Relaxed surfaces of SrMg5Si2 (Immm)

Miller indices refer to the conventional cell with roughly a = 4.3 Å, b = 8.1 Å, c = 10.7 Å. A slab's termination, or an adsorbate's site, needn't be the most stable one. Unless it was free, the lattice is the bulk crystal's, which may come from another functional.

A (010) slab (15 Mg, 6 Si and 3 Sr atoms), relaxed in r2SCAN:
24
Lattice="4.2945 0 0 0 10.6471 0 0 0 26.421" pbc="T T F"
Mg 0 3.729 7.771
Mg 0 6.918 7.771
Si 2.147 2.58 9.115
Si 2.147 8.067 9.115
Sr 0 0 9.199
Mg 2.147 5.324 9.185
Mg 0 3.671 10.673
Mg 0 6.976 10.673
Mg 2.147 1.63 11.71
Mg 2.147 9.017 11.71
Mg 0 0 13.211
Si 0 2.716 13.211
Sr 2.147 5.324 13.211
Si 0 7.931 13.211
Mg 2.147 1.63 14.711
Mg 2.147 9.017 14.711
Mg 0 3.671 15.748
Mg 0 6.976 15.748
Sr 0 0 17.222
Mg 2.147 5.324 17.236
Si 2.147 2.58 17.306
Si 2.147 8.067 17.306
Mg 0 3.729 18.65
Mg 0 6.918 18.65

A (121) slab (20 Mg, 8 Si and 4 Sr atoms), relaxed in r2SCAN:
32
Lattice="7.0117 0 0 -0.2431 9.273 0 0 0 25.5031" pbc="T T F"
Mg 4.708 6.491 7.771
Si 4.047 9.088 7.844
Mg 2.104 1.39 8.311
Mg 2.24 4.48 8.414
Mg 1.985 7.562 8.414
Sr 5.535 2.843 8.509
Si -0.005 5.924 9.131
Mg 6.269 8.704 9.238
Mg 3.74 0.115 10.523
Si 3.057 2.864 10.604
Mg 0.74 4.335 11.214
Mg 0.979 1.253 11.277
Sr 4.373 5.889 11.328
Mg 0.955 7.441 11.368
Si 5.702 8.918 12.091
Mg 5.245 2.381 12.157
Mg 2.446 3.09 13.346
Si 1.746 5.826 13.413
Mg 6.493 7.303 14.135
Mg 6.712 4.218 14.226
Sr 3.075 8.855 14.175
Mg 6.951 1.136 14.289
Si 4.634 2.607 14.899
Mg 3.951 5.356 14.98
Mg 1.178 6.04 16.265
Si 0.441 8.82 16.372
Sr 2.156 2.628 16.994
Mg 5.451 0.99 17.089
Mg 5.463 7.182 17.089
Mg 5.586 4.081 17.193
Si 3.401 5.656 17.659
Mg 2.74 8.253 17.732

A (103) slab (20 Mg, 8 Si and 4 Sr atoms), relaxed in r2SCAN:
32
Lattice="8.053 0 0 -4.0265 8.3568 0 0 0 24.8726" pbc="T T F"
Si 4.026 1.54 7.848
Mg 4.026 6.629 8.233
Mg 2.586 3.766 8.26
Mg 5.467 3.766 8.26
Mg 1.539 0.909 8.406
Mg 6.514 0.909 8.406
Sr 0 6.673 8.388
Si 0 3.293 8.895
Si 4.026 4.918 10.425
Mg -2.556 7.221 10.938
Mg 2.556 7.221 10.938
Mg 0 1.591 11.056
Sr 4.026 1.577 11.136
Mg -1.48 4.263 11.153
Mg 1.48 4.263 11.153
Si 0 6.609 11.699
Si 4.026 8.207 13.174
Mg 1.48 2.196 13.72
Mg 6.573 2.196 13.72
Sr 4.026 4.881 13.736
Mg 0 4.868 13.816
Mg -1.471 7.595 13.934
Mg 1.471 7.595 13.934
Si 4.026 1.541 14.447
Si 0 3.166 15.978
Mg -1.539 5.55 16.467
Mg 1.539 5.55 16.467
Sr 4.026 8.142 16.485
Mg 2.586 2.693 16.613
Mg 5.467 2.693 16.613
Mg 0 8.187 16.64
Si 4.026 4.919 17.024

A (001) slab (30 Mg, 12 Si and 6 Sr atoms), relaxed in r2SCAN:
48
Lattice="8.053 0 0 0 8.5889 0 0 0 31.3706" pbc="T T F"
Mg 0 2.15 7.693
Sr 4.026 2.152 7.937
Mg 1.444 0.006 9.347
Mg 6.609 0.006 9.347
Mg 1.444 4.291 9.348
Mg 6.609 4.291 9.348
Si 4.026 0.013 10.28
Si 4.026 4.283 10.281
Si 0 6.443 10.292
Si 0 2.147 10.561
Mg 2.533 6.443 11.31
Mg 5.52 6.443 11.31
Mg 2.543 2.147 11.41
Mg 5.51 2.147 11.41
Sr 0 4.304 13.032
Mg 4.026 4.317 13.003
Sr 0 8.58 13.031
Mg 4.026 8.568 13.007
Mg 2.54 6.442 14.641
Mg 5.513 6.442 14.641
Mg 2.554 2.147 14.657
Mg 5.499 2.147 14.657
Si 0 2.157 15.624
Si 0 6.434 15.633
Si 4.026 4.302 15.738
Si 4.026 8.58 15.746
Mg 1.472 0 16.714
Mg 6.581 0 16.714
Mg 1.486 4.294 16.73
Mg 6.567 4.294 16.73
Sr 4.026 2.157 18.34
Sr 4.026 6.433 18.339
Mg 0 2.168 18.364
Mg 0 6.419 18.368
Mg 1.484 0 19.961
Mg 6.569 0 19.961
Mg 1.494 4.293 20.061
Mg 6.559 4.293 20.061
Si 4.026 0 20.809
Si 0 2.134 21.091
Si 4.026 4.293 21.078
Si 0 6.453 21.089
Mg 2.582 2.142 22.024
Mg 5.471 2.142 22.024
Mg 2.582 6.445 22.023
Mg 5.471 6.445 22.023
Sr 0 8.584 23.434
Mg 4.026 8.586 23.678

A (130) slab (50 Mg, 20 Si and 10 Sr atoms), relaxed in r2SCAN:
80
Lattice="9.2762 0 0 2.9443 17.4384 0 0 0 26.7812" pbc="T T F"
Sr 9.206 0.056 7.877
Mg 4.597 14.166 8.579
Mg 6.599 17.078 8.572
Mg 1.479 5.37 8.712
Mg 7.761 5.476 8.665
Mg 9.707 8.183 8.683
Mg 2.697 2.557 8.805
Si 9.284 3.151 8.838
Mg 10.788 14.028 8.802
Mg 7.71 14.199 8.756
Si 9.275 16.339 8.827
Mg 4.512 5.256 8.86
Si 3.049 7.482 8.877
Mg 8.847 11.378 8.869
Si 6.259 12.017 8.859
Sr 3.2 10.761 9.731
Sr 6.247 2.125 9.9
Mg 4.739 7.623 10.936
Mg 6.694 10.384 10.936
Mg 0.579 1.655 11
Si 6.254 5.254 11.028
Si 9.427 9.718 11.029
Mg 4.711 16.217 11.015
Mg 10.871 16.312 11.001
Si 3.321 1.036 11.082
Mg 7.868 7.468 11.114
Si 3.157 13.971 11.092
Mg 8.987 4.619 11.232
Mg 1.65 7.339 11.245
Mg 5.881 13.376 11.213
Mg 7.789 16.148 11.206
Sr 3.269 4.21 12.23
Sr 9.422 12.904 12.196
Mg 4.947 1.042 13.276
Mg 6.813 3.722 13.26
Mg 1.803 9.726 13.252
Mg 3.703 12.422 13.269
Mg 8.042 0.865 13.391
Si 9.597 3.089 13.391
Si 3.301 7.342 13.395
Mg 4.876 9.584 13.391
Si 6.45 11.826 13.386
Si 9.431 16.08 13.39
Mg 1.86 0.688 13.505
Mg 6.048 6.747 13.512
Mg 7.949 9.442 13.529
Mg 2.939 15.446 13.521
Sr 9.605 6.265 14.585
Sr 6.483 14.959 14.552
Mg 8.102 11.83 15.536
Mg 10.041 14.55 15.549
Mg 1.962 3.02 15.575
Mg 3.871 5.792 15.568
Si 3.486 0.694 15.699
Si 6.595 5.197 15.689
Mg 11.16 11.7 15.667
Mg 6.228 0.075 15.781
Mg 8.156 2.857 15.78
Mg 5.04 2.951 15.766
Mg 3.058 8.784 15.845
Si 9.601 9.45 15.752
Mg 5.013 11.545 15.845
Si 3.498 13.914 15.753
Sr 3.505 17.044 16.881
Sr 6.551 8.407 17.05
Si 3.493 7.151 17.922
Mg 10.181 7.79 17.913
Si 6.702 11.686 17.904
Mg 5.239 13.913 17.921
Si 9.744 16.017 17.943
Si 9.753 2.83 17.954
Mg 2.041 4.969 18.026
Mg 8.24 5.141 17.979
Mg 7.055 16.611 17.977
Mg 9.321 10.985 18.098
Mg 11.267 13.693 18.116
Mg 8.272 13.798 18.07
Mg 3.153 2.091 18.209
Mg 5.155 5.003 18.202
Sr 6.877 1.674 18.904
